Relaxed surfaces of NbP4O12 (Pbcn)

Miller indices refer to the conventional cell with roughly a = 13.0 Å, b = 8.4 Å, c = 9.8 Å. A slab's termination, or an adsorbate's site, needn't be the most stable one. Unless it was free, the lattice is the bulk crystal's, which may come from another functional.

A (110) slab (8 Nb, 96 O and 32 P atoms), relaxed in r2SCAN:
136
Lattice="9.2905 0 0 0 15.28 0 0 0 29.3197" pbc="T T F"
P 0.695 7.24 7.925
P 3.95 14.88 7.925
O 5.97 0.377 8.506
O 7.966 8.017 8.506
O 3.126 0.476 8.753
O 1.519 8.115 8.753
O 3.756 5.172 8.868
O 0.282 5.859 8.938
O 0.89 12.812 8.868
O 4.364 13.499 8.938
O 1.153 2.989 9.276
O 3.493 10.629 9.276
O 5.659 6.765 9.5
O 8.276 14.405 9.5
O 8.082 1.988 9.651
O 5.853 9.628 9.651
P 4.438 5.913 9.908
P 0.208 13.553 9.908
Nb 6.902 0.433 9.964
Nb 7.034 8.073 9.964
P 9.276 2.831 10.109
P 4.66 10.471 10.109
P 9.199 5.653 10.406
P 4.736 13.293 10.406
O 8.555 4.225 10.515
O 5.381 11.865 10.515
O 3.52 6.863 10.771
O 1.125 14.503 10.771
O 8.132 6.618 10.883
O 5.804 14.258 10.883
O 5.596 1.692 10.988
O 8.34 9.332 10.988
O 5.098 4.965 11.064
O 8.838 12.605 11.064
O 1.111 5.687 11.357
O 3.535 13.327 11.357
O 3.299 0.76 11.639
O 0.363 2.312 11.591
O 1.346 8.4 11.639
O 4.282 9.952 11.591
O 7.954 0.473 11.989
P 4.477 1.636 11.977
O 5.982 8.113 11.989
P 0.168 9.276 11.977
O 3.894 3.071 12.185
O 0.751 10.711 12.185
Nb 2.408 6.818 12.339
Nb 2.237 14.458 12.339
P 4.679 4.453 12.491
P 9.257 12.093 12.491
P 9.045 1.27 12.595
P 4.891 8.91 12.595
O 3.471 5.331 12.925
O 1.175 12.971 12.925
O 0.956 0.501 13.139
O 3.689 8.141 13.139
O 5.071 1.171 13.364
O 5.785 4.284 13.413
O 8.865 8.811 13.364
O 8.151 11.924 13.413
O 8.462 2.106 13.803
O 5.474 9.746 13.803
O 1.224 7.019 13.902
O 3.421 14.659 13.902
O 1.043 3.825 14.174
O 3.602 11.465 14.174
P 4.58 0.167 14.529
P 0.065 7.807 14.529
P 9.225 3.126 14.791
P 4.71 10.766 14.791
O 8.247 7.108 15.146
O 5.688 14.748 15.146
O 8.066 3.914 15.417
O 5.87 11.554 15.417
O 3.817 1.187 15.517
O 0.828 8.827 15.517
O 3.506 6.649 15.907
O 1.139 14.289 15.907
O 0.426 2.122 15.955
O 4.22 9.762 15.955
O 5.601 2.792 16.181
O 8.334 10.432 16.181
O 5.82 5.602 16.395
O 8.116 13.242 16.395
P 4.399 2.023 16.725
P 0.246 9.663 16.725
P 4.611 6.48 16.829
P 0.034 14.12 16.829
Nb 6.883 4.115 16.981
Nb 7.053 11.755 16.981
O 8.54 0.222 17.135
O 5.396 7.862 17.135
P 9.122 1.657 17.343
O 3.309 2.82 17.331
P 4.813 9.297 17.343
O 1.337 10.46 17.331
O 5.008 0.981 17.729
O 7.944 2.533 17.68
O 8.928 8.621 17.729
O 5.992 10.173 17.68
O 8.18 5.246 17.963
O 5.756 12.886 17.963
O 0.951 1.601 18.332
O 4.193 5.968 18.255
O 3.694 9.241 18.332
O 0.452 13.608 18.255
O 1.159 4.315 18.436
O 3.486 11.955 18.436
O 5.77 4.07 18.548
O 8.165 11.71 18.548
O 0.736 6.708 18.804
O 3.909 14.348 18.804
P 0.091 5.28 18.913
P 4.554 12.92 18.913
P 4.63 0.462 19.211
P 0.015 8.102 19.211
Nb 2.256 2.86 19.355
P 4.853 5.02 19.412
Nb 2.389 10.5 19.355
P 9.083 12.66 19.412
O 3.437 1.305 19.669
O 1.208 8.945 19.669
O 3.631 4.168 19.819
O 1.014 11.808 19.819
O 5.798 0.304 20.043
O 8.138 7.944 20.043
O 9.009 5.074 20.382
O 4.927 12.714 20.382
O 5.535 5.761 20.451
O 8.401 13.401 20.451
O 7.772 2.818 20.567
O 6.164 10.458 20.567
O 1.324 2.916 20.813
O 3.321 10.556 20.813
P 8.596 3.693 21.394
P 5.34 11.333 21.394
